Relaxed crystal structures

YNi2B2 (I4/mmm), relaxed in r2SCAN:
{"group": "I4/mmm", "cell": {"a": 3.518, "c": 9.493}, "sites": [["Y", "2a", 0, 0, 0], ["Ni", "4d", 0, 0.5, 0.25], ["B", "4e", 0, 0, 0.3611]]}
